Relaxed surfaces of Sc6S5 (C2/m)

Miller indices refer to the conventional cell with roughly a = 6.3 Å, b = 10.9 Å, c = 6.3 Å, beta = 109.4°. A slab's termination, or an adsorbate's site, needn't be the most stable one. Unless it was free, the lattice is the bulk crystal's, which may come from another functional.

A (10-1) slab (15 S and 18 Sc atoms), relaxed in RPBE:
33
Lattice="7.3756 0 0 0 11.0406 0 0 0 20.2482" pbc="T T F"
S 1.853 1.869 7.303
S 5.53 5.52 7.284
S 1.853 9.171 7.303
S 5.521 1.814 7.394
S 5.521 9.227 7.394
Sc 0.023 0 7.697
Sc 3.725 3.629 7.686
Sc 7.333 3.643 7.671
Sc 3.725 7.411 7.686
Sc 7.333 7.397 7.671
Sc 3.674 0 8.005
Sc 5.513 5.52 10.046
S 0 0 10.124
Sc 1.854 1.86 10.1
Sc 5.521 1.86 10.149
S 0 3.674 10.124
S 3.688 3.688 10.124
S 0 7.367 10.124
S 3.688 7.353 10.124
Sc 1.854 9.181 10.1
Sc 5.521 9.181 10.149
Sc 1.862 5.52 10.203
Sc 3.701 0 12.243
Sc 7.352 0 12.551
Sc 0.043 3.643 12.577
Sc 3.65 3.629 12.563
Sc 0.043 7.397 12.577
Sc 3.65 7.411 12.563
S 1.854 1.814 12.855
S 5.523 1.869 12.945
S 1.854 9.227 12.855
S 5.523 9.171 12.945
S 1.846 5.52 12.964

A (10-1) slab with H added as an adsorbate (1 H, 15 S and 18 Sc atoms), relaxed in RPBE with the first 22 atoms held:
34
Lattice="7.3756 0 0 0 11.0406 0 0 0 20.2482" pbc="T T F"
S 5.53 5.52 6.034
S 5.521 1.814 6.144
S 1.853 1.869 6.053
S 1.853 9.171 6.053
S 5.521 9.227 6.144
Sc 0.023 0 6.447
Sc 3.725 3.629 6.436
Sc 7.333 3.643 6.421
Sc 3.725 7.411 6.436
Sc 7.333 7.397 6.421
Sc 3.674 0 6.755
Sc 1.854 1.86 8.85
Sc 5.513 5.52 8.796
Sc 1.854 9.181 8.85
S 0 0 8.874
Sc 5.521 1.86 8.899
S 0 3.674 8.874
S 3.688 3.688 8.874
S 0 7.367 8.874
S 3.688 7.353 8.874
Sc 5.521 9.181 8.899
Sc 1.862 5.52 8.953
Sc 3.738 0 10.991
H 5.093 5.522 11.073
Sc 7.374 0 11.3
Sc 0.114 3.585 11.315
Sc 3.682 3.701 11.294
Sc 3.682 7.341 11.294
Sc 0.113 7.455 11.315
S 1.902 1.801 11.61
S 1.901 9.24 11.609
S 5.545 1.897 11.708
S 1.823 5.52 11.74
S 5.545 9.144 11.708

A (10-1) slab with H added as an adsorbate (1 H, 15 S and 18 Sc atoms), relaxed in RPBE with the first 22 atoms held:
34
Lattice="7.3756 0 0 0 11.0406 0 0 0 20.2482" pbc="T T F"
S 5.53 5.52 6.034
S 5.521 1.814 6.144
S 1.853 1.869 6.053
S 1.853 9.171 6.053
S 5.521 9.227 6.144
Sc 0.023 0 6.447
Sc 3.725 3.629 6.436
Sc 7.333 3.643 6.421
Sc 3.725 7.411 6.436
Sc 7.333 7.397 6.421
Sc 3.674 0 6.755
Sc 1.854 1.86 8.85
Sc 5.513 5.52 8.796
Sc 1.854 9.181 8.85
S 0 0 8.874
Sc 5.521 1.86 8.899
S 0 3.674 8.874
S 3.688 3.688 8.874
S 0 7.367 8.874
S 3.688 7.353 8.874
Sc 5.521 9.181 8.899
Sc 1.862 5.52 8.953
Sc 3.683 0 10.994
H 5.963 5.517 11.104
Sc 7.299 0 11.3
Sc 3.578 3.57 11.3
Sc 0.014 3.721 11.306
Sc 0.015 7.321 11.307
Sc 3.577 7.473 11.3
S 1.806 1.799 11.613
S 1.805 9.243 11.612
S 5.502 1.9 11.71
S 1.88 5.52 11.741
S 5.502 9.141 11.711

A (10-1) slab with OH added as an adsorbate (1 H, 1 O, 15 S and 18 Sc atoms), relaxed in RPBE with the first 22 atoms held:
35
Lattice="7.3756 0 0 0 11.0406 0 0 0 20.2482" pbc="T T F"
S 5.53 5.52 6.034
S 5.521 1.814 6.144
S 1.853 1.869 6.053
S 1.853 9.171 6.053
S 5.521 9.227 6.144
Sc 0.023 0 6.447
Sc 3.725 3.629 6.436
Sc 7.333 3.643 6.421
Sc 3.725 7.411 6.436
Sc 7.333 7.397 6.421
Sc 3.674 0 6.755
Sc 1.854 1.86 8.85
Sc 5.513 5.52 8.796
Sc 1.854 9.181 8.85
S 0 0 8.874
Sc 5.521 1.86 8.899
S 0 3.674 8.874
S 3.688 3.688 8.874
S 0 7.367 8.874
S 3.688 7.353 8.874
Sc 5.521 9.181 8.899
Sc 1.862 5.52 8.953
Sc 3.677 0 10.995
Sc 7.35 0 11.296
Sc 3.66 3.545 11.285
Sc 3.66 7.496 11.285
Sc 7.319 3.882 11.409
Sc 7.319 7.159 11.409
S 1.796 1.846 11.603
S 1.796 9.194 11.603
S 5.532 1.863 11.699
S 2.08 5.52 11.668
S 5.532 9.177 11.699
O 6.627 5.52 12.7
H 7.113 5.519 13.547

A (131) slab (15 S and 18 Sc atoms), relaxed in RPBE:
33
Lattice="8.2409 0 0 3.3101 9.8912 0 0 0 20.1947" pbc="T T F"
S 6.575 3.316 7.285
S 1.694 4.965 7.293
S 8.202 8.245 7.333
S 3.312 9.865 7.272
S 3.309 1.643 7.38
Sc 9.026 2.456 7.639
Sc 7.471 5.753 7.644
Sc 4.13 4.051 7.668
Sc 10.633 7.483 7.65
Sc 5.805 9.129 7.673
Sc 5.774 0.818 7.972
Sc 1.662 4.955 10.04
Sc 3.306 1.656 10.13
S 0.842 2.467 10.085
Sc 6.593 3.301 10.086
S 4.123 4.124 10.105
S 7.419 5.769 10.097
S 10.715 7.414 10.09
Sc 8.245 8.237 10.108
S 5.755 9.071 10.11
Sc 11.532 9.882 10.065
Sc 4.935 6.584 10.155
Sc 5.754 0.829 12.222
Sc 9.032 2.409 12.522
Sc 4.205 4.055 12.544
Sc 10.708 7.487 12.527
Sc 7.367 5.786 12.551
Sc 5.812 9.082 12.556
S 8.219 0.004 12.815
S 3.284 1.673 12.923
S 6.636 3.293 12.861
S 4.903 6.573 12.902
S 8.263 8.222 12.91

A (131) slab with H added as an adsorbate (1 H, 15 S and 18 Sc atoms), relaxed in RPBE with the first 22 atoms held:
34
Lattice="8.2409 0 0 3.3101 9.8912 0 0 0 20.1947" pbc="T T F"
S 6.575 3.316 6.035
S 1.694 4.965 6.043
S 3.312 9.865 6.022
S 3.309 1.643 6.13
S 8.202 8.245 6.083
Sc 9.026 2.456 6.389
Sc 4.13 4.051 6.418
Sc 7.471 5.753 6.394
Sc 10.633 7.483 6.4
Sc 5.805 9.129 6.423
Sc 5.774 0.818 6.722
S 0.842 2.467 8.835
Sc 6.593 3.301 8.836
Sc 1.662 4.955 8.79
S 7.419 5.769 8.847
S 10.715 7.414 8.84
Sc 11.532 9.882 8.815
Sc 3.306 1.656 8.88
S 4.123 4.124 8.855
Sc 4.935 6.584 8.905
Sc 8.245 8.237 8.858
S 5.755 9.071 8.86
Sc 5.761 0.818 10.971
H 9.695 5.323 11.045
Sc 0.777 2.296 11.257
Sc 4.312 4.021 11.279
Sc 7.436 5.781 11.277
Sc 10.67 7.409 11.254
Sc 5.805 9.059 11.306
S 6.698 3.276 11.634
S 11.514 9.832 11.587
S 3.287 1.678 11.688
S 4.906 6.544 11.665
S 8.254 8.231 11.68

A (131) slab with OH added as an adsorbate (1 H, 1 O, 15 S and 18 Sc atoms), relaxed in RPBE with the first 22 atoms held:
35
Lattice="8.2409 0 0 3.3101 9.8912 0 0 0 20.1947" pbc="T T F"
S 6.575 3.316 6.035
S 1.694 4.965 6.043
S 3.312 9.865 6.022
S 3.309 1.643 6.13
S 8.202 8.245 6.083
Sc 9.026 2.456 6.389
Sc 4.13 4.051 6.418
Sc 7.471 5.753 6.394
Sc 10.633 7.483 6.4
Sc 5.805 9.129 6.423
Sc 5.774 0.818 6.722
S 0.842 2.467 8.835
Sc 6.593 3.301 8.836
Sc 1.662 4.955 8.79
S 7.419 5.769 8.847
S 10.715 7.414 8.84
Sc 11.532 9.882 8.815
Sc 3.306 1.656 8.88
S 4.123 4.124 8.855
Sc 4.935 6.584 8.905
Sc 8.245 8.237 8.858
S 5.755 9.071 8.86
Sc 5.756 0.889 10.94
Sc 0.783 2.314 11.259
Sc 4.276 4.035 11.28
Sc 5.744 9.107 11.293
Sc 7.593 5.825 11.401
Sc 10.549 7.303 11.377
S 8.19 8.412 11.532
S 6.698 3.308 11.61
S 4.945 6.555 11.633
S 11.468 9.817 11.561
S 3.273 1.687 11.656
H 9.783 5.142 12.65
O 9.351 6.022 12.652

A (131) slab with OH added as an adsorbate (1 H, 1 O, 15 S and 18 Sc atoms), relaxed in RPBE with the first 22 atoms held:
35
Lattice="8.2409 0 0 3.3101 9.8912 0 0 0 20.1947" pbc="T T F"
S 6.575 3.316 6.035
S 1.694 4.965 6.043
S 3.312 9.865 6.022
S 3.309 1.643 6.13
S 8.202 8.245 6.083
Sc 9.026 2.456 6.389
Sc 4.13 4.051 6.418
Sc 7.471 5.753 6.394
Sc 10.633 7.483 6.4
Sc 5.805 9.129 6.423
Sc 5.774 0.818 6.722
S 0.842 2.467 8.835
Sc 6.593 3.301 8.836
Sc 1.662 4.955 8.79
S 7.419 5.769 8.847
S 10.715 7.414 8.84
Sc 11.532 9.882 8.815
Sc 3.306 1.656 8.88
S 4.123 4.124 8.855
Sc 4.935 6.584 8.905
Sc 8.245 8.237 8.858
S 5.755 9.071 8.86
Sc 5.808 0.808 10.922
Sc 7.3 5.79 11.281
Sc 10.737 7.588 11.262
Sc 5.811 9.019 11.291
Sc 0.958 2.647 11.356
Sc 3.935 4.059 11.375
S 0.035 0.104 11.565
S 3.398 1.51 11.574
S 6.584 3.31 11.592
S 4.852 6.564 11.661
S 8.28 8.19 11.666
O 2.109 3.981 12.653
H 2.309 3.551 13.508

A (131) slab (20 S and 24 Sc atoms), relaxed in r2SCAN+rVV10:
44
Lattice="8.1229 0 0 3.2623 9.7513 0 0 0 22.6622" pbc="T T F"
S 3.249 1.629 7.318
S 6.492 3.283 7.262
S 1.676 4.891 7.296
S 8.098 8.111 7.286
S 3.284 9.718 7.267
Sc 8.898 2.426 7.643
Sc 7.374 5.671 7.63
Sc 4.069 4.001 7.667
Sc 10.499 7.366 7.665
Sc 5.74 8.998 7.65
Sc 5.695 0.808 7.837
Sc 1.655 4.883 9.934
Sc 3.258 1.63 9.982
Sc 6.494 3.26 9.959
Sc 4.882 6.489 9.989
Sc 8.125 8.114 9.961
Sc 11.359 9.749 9.963
S 0.835 2.452 10.126
S 4.054 4.064 10.131
S 7.345 5.675 10.117
S 10.561 7.298 10.137
S 5.664 8.948 10.115
S 8.093 0.013 12.545
S 3.261 1.624 12.531
S 6.479 3.236 12.536
S 4.913 6.491 12.548
S 8.139 8.14 12.525
Sc 5.659 0.804 12.728
Sc 0.821 2.427 12.703
Sc 4.057 4.057 12.68
Sc 7.341 5.69 12.7
Sc 2.452 7.324 12.701
Sc 5.696 8.949 12.673
Sc 9.743 4.879 14.825
Sc 8.063 0.016 15.032
Sc 3.246 1.686 14.995
Sc 6.54 3.261 15.019
Sc 4.838 6.441 15.012
Sc 8.201 8.072 14.998
S 4.066 4.058 15.344
S 5.638 0.796 15.366
S 0.823 2.405 15.401
S 7.293 5.72 15.395
S 2.479 7.327 15.376

A (10-1) slab (20 S and 24 Sc atoms), relaxed in r2SCAN+rVV10:
44
Lattice="7.2669 0 0 0 10.8877 0 0 0 22.7188" pbc="T T F"
S 1.814 1.857 7.288
S 5.439 5.444 7.281
S 1.814 9.031 7.288
S 5.453 1.801 7.351
S 5.453 9.087 7.351
Sc 0.026 0 7.689
Sc 3.669 3.584 7.677
Sc 7.225 3.61 7.655
Sc 3.669 7.304 7.677
Sc 7.225 7.278 7.655
Sc 3.615 0 7.873
Sc 5.447 5.444 9.928
Sc 1.832 1.836 9.987
Sc 5.438 1.817 10.013
Sc 1.823 5.444 10.005
Sc 1.832 9.052 9.987
Sc 5.438 9.07 10.013
S 7.25 3.612 10.14
S 7.25 7.276 10.14
S 0.012 0 10.156
S 3.653 3.648 10.15
S 3.653 7.24 10.15
S 1.83 1.832 12.578
S 5.428 1.796 12.568
S 1.801 5.444 12.563
S 1.83 9.056 12.578
S 5.428 9.092 12.568
Sc 7.257 0 12.714
Sc 3.642 3.626 12.706
Sc 7.248 3.608 12.732
Sc 3.642 7.261 12.706
Sc 7.248 7.279 12.732
Sc 3.633 0 12.791
Sc 5.466 5.444 14.846
Sc 5.411 1.86 15.042
Sc 1.788 5.444 15.03
Sc 5.411 9.028 15.042
Sc 1.856 1.834 15.064
Sc 1.856 9.053 15.064
S 3.642 0 15.438
S 0 3.587 15.431
S 3.627 3.643 15.368
S 3.627 7.245 15.368
S 0 7.301 15.431

A (15-2) slab (30 S and 36 Sc atoms), relaxed in r2SCAN+rVV10:
66
Lattice="9.6147 0 0 2.0549 11.8698 0 0 0 27.0252" pbc="T T F"
Sc 4.064 2.605 7.842
Sc 0.915 3.654 8.007
S 5.519 0.633 8.385
Sc 3.364 5.799 8.462
S 2.023 1.581 8.695
S 8.316 3.007 8.986
S 5.045 4.277 9.313
Sc 2.607 9.6 9.503
S 1.295 5.384 9.682
Sc 8.921 10.819 9.683
S 4.124 7.663 10.048
Sc 3.634 0.24 10.143
Sc 9.627 1.09 10.138
Sc 6.251 2.261 10.321
S 10.171 8.724 10.414
Sc 2.796 3.381 10.63
S 6.854 9.915 10.779
Sc 8.93 4.534 11.009
S 3.499 11.108 11.186
Sc 5.446 5.771 11.295
S 7.583 0.403 11.527
Sc 2.029 6.928 11.54
Sc 8.251 8.044 11.907
S 0.7 2.665 12.024
Sc 4.819 9.161 12.112
S 6.858 3.811 12.298
Sc 10.998 10.327 12.446
S 3.437 4.986 12.573
Sc 7.569 11.454 12.831
S 9.621 6.141 12.915
Sc 2.009 0.715 13.131
S 6.164 7.286 13.219
Sc 8.253 1.933 13.41
Sc 4.797 3.028 13.615
S 8.94 9.545 13.806
Sc 1.426 4.246 13.895
S 5.483 10.69 14.11
Sc 7.536 5.377 14.195
S 2.053 11.845 14.453
Sc 4.106 6.504 14.58
S 6.192 1.151 14.728
Sc 10.285 7.67 14.914
S 2.735 2.296 15.001
Sc 6.853 8.787 15.118
S 5.467 4.558 15.498
Sc 3.46 9.903 15.485
Sc 9.658 11.061 15.73
S 1.991 5.723 15.839
Sc 4.12 0.427 16.017
S 8.251 6.917 16.246
Sc 0.639 1.58 16.396
S 4.934 8.107 16.611
Sc 6.799 2.7 16.704
Sc 3.423 3.872 16.887
Sc 9.415 4.722 16.883
S 10.981 9.168 16.977
Sc 6.183 6.012 17.343
S 4.195 11.448 17.343
Sc 2.883 7.231 17.522
S 8.005 0.684 17.712
S 4.734 1.955 18.039
S 1.412 3.381 18.33
S 7.53 4.328 18.64
Sc 2.126 11.032 18.563
Sc 2.52 1.308 19.018
Sc 8.986 2.356 19.183

A (021) slab (15 S and 18 Sc atoms), relaxed in r2SCAN+rVV10:
33
Lattice="6.2921 0 0 1.0433 8.0556 0 0 0 26.2311" pbc="T T F"
S 2.082 0.529 7.642
Sc 2.991 2.85 7.765
S 0.936 4.008 8.26
Sc 2.16 6.316 8.291
S 6.309 7.391 9.024
Sc 0.24 1.606 9.109
Sc 5.243 5.051 9.433
S 4.303 2.691 9.809
Sc 3.175 0.399 10.055
S 3.181 6.133 10.514
Sc 2.146 3.817 10.706
Sc 1.055 7.223 11.456
S 6.308 4.908 11.758
Sc 5.21 2.596 12.14
S 4.202 0.269 12.434
Sc 4.206 6.031 12.802
S 3.146 3.679 13.116
Sc 2.086 1.327 13.429
S 2.09 7.089 13.797
Sc 1.082 4.761 14.091
S 6.276 2.45 14.473
Sc 5.237 0.135 14.775
Sc 4.146 3.541 15.525
S 3.111 1.225 15.717
Sc 3.117 6.959 16.176
S 1.989 4.667 16.422
Sc 1.049 2.307 16.798
Sc 6.052 5.752 17.122
S 7.318 8.023 17.207
Sc 4.133 1.042 17.94
S 5.356 3.349 17.971
Sc 3.301 4.507 18.466
S 4.21 6.828 18.589

A (13-1) slab (20 S and 24 Sc atoms), relaxed in r2SCAN+rVV10:
44
Lattice="7.2669 0 0 1.8259 9.4397 0 0 0 26.7218" pbc="T T F"
Sc 5.435 1.234 7.708
Sc 3.809 4.092 7.666
Sc 7.104 4.116 7.745
S 1.847 5.307 8.719
S 7.263 8.44 8.834
S 7.398 1.998 8.889
S 5.418 5.436 8.886
S 3.522 2.053 8.969
Sc 7.314 6.347 10.297
Sc 7.243 0.018 10.414
Sc 1.765 3.197 10.399
Sc 5.485 3.18 10.363
Sc 3.591 6.259 10.418
Sc 5.466 9.435 10.435
S 1.815 1.064 11.895
S 5.448 1.055 11.871
S 3.64 4.212 11.866
S 1.806 7.347 11.875
S 5.469 7.33 11.861
Sc 3.634 2.161 13.315
Sc 3.628 8.374 13.321
Sc 7.287 8.371 13.345
Sc 7.272 2.039 13.406
Sc 1.838 5.266 13.401
Sc 5.445 5.269 13.377
S 1.824 3.136 14.827
S 3.66 6.293 14.847
S 5.458 3.145 14.85
S 7.263 6.309 14.861
S 1.825 9.428 14.856
Sc 1.875 1.003 16.323
Sc 3.663 4.182 16.308
Sc 7.267 4.205 16.287
Sc 1.874 7.381 16.304
Sc 5.422 1.02 16.359
Sc 5.419 7.293 16.425
S 7.384 2.147 17.753
S 3.508 2.202 17.833
S 7.315 8.204 17.836
S 5.469 5.2 17.888
S 3.618 8.333 18.003
Sc 3.802 0.084 18.976
Sc 5.471 2.966 19.014
Sc 7.098 0.108 19.056

A (13-2) slab (25 S and 30 Sc atoms), relaxed in r2SCAN+rVV10 with the first 20 atoms held:
55
Lattice="8.1229 0 0 2.4362 10.6197 0 0 0 27.8238" pbc="T T F"
Sc 5.672 0.535 12.127
Sc 6.516 4.134 12.107
Sc 7.336 7.636 12.166
S 0 0 12.733
S 0.814 3.541 12.735
S 9.745 7.079 12.731
Sc 3.223 2.984 13.301
Sc 4.887 10.085 13.339
Sc 4.043 6.485 13.359
S 6.493 5.959 13.909
S 7.311 9.503 13.915
Sc 8.144 1.858 14.523
Sc 8.916 5.377 14.485
Sc 9.76 8.977 14.465
S 2.431 1.302 15.089
S 3.244 4.842 15.091
S 4.058 8.383 15.092
Sc 4.851 0.708 15.717
Sc 5.695 4.308 15.697
Sc 6.467 7.826 15.658
S 5.72 7.972 7.932
Sc 3.307 8.588 7.852
S 4.18 1.069 8.004
Sc 6.434 0.313 8.744
Sc 8.088 7.555 8.782
S 0.829 0.073 9.054
S 2.408 6.692 9.063
Sc 5.686 9.939 9.659
Sc 4.08 2.671 9.895
Sc 4.863 6.716 10.038
S 6.518 2.27 10.344
S 7.279 5.749 10.303
S 8.106 9.337 10.454
Sc 2.442 8.767 10.881
Sc 0.809 1.668 11.023
Sc 1.633 5.246 10.985
S 4.081 4.682 11.5
S 3.241 1.084 11.568
S 8.133 3.761 16.238
S 7.283 0.167 16.322
Sc 2.447 3.16 16.805
Sc 4.049 10.217 16.835
Sc 3.234 6.699 16.929
S 5.684 6.131 17.347
S 4.866 2.567 17.526
S 6.521 9.708 17.535
Sc 8.931 8.734 17.78
Sc 7.304 2.163 17.875
Sc 8.11 5.584 18.064
S 2.373 4.756 18.768
S 3.265 8.767 18.751
Sc 4.888 4.577 19.062
Sc 5.709 7.868 19.061
S 8.091 7.428 19.895
Sc 2.4 6.866 19.971
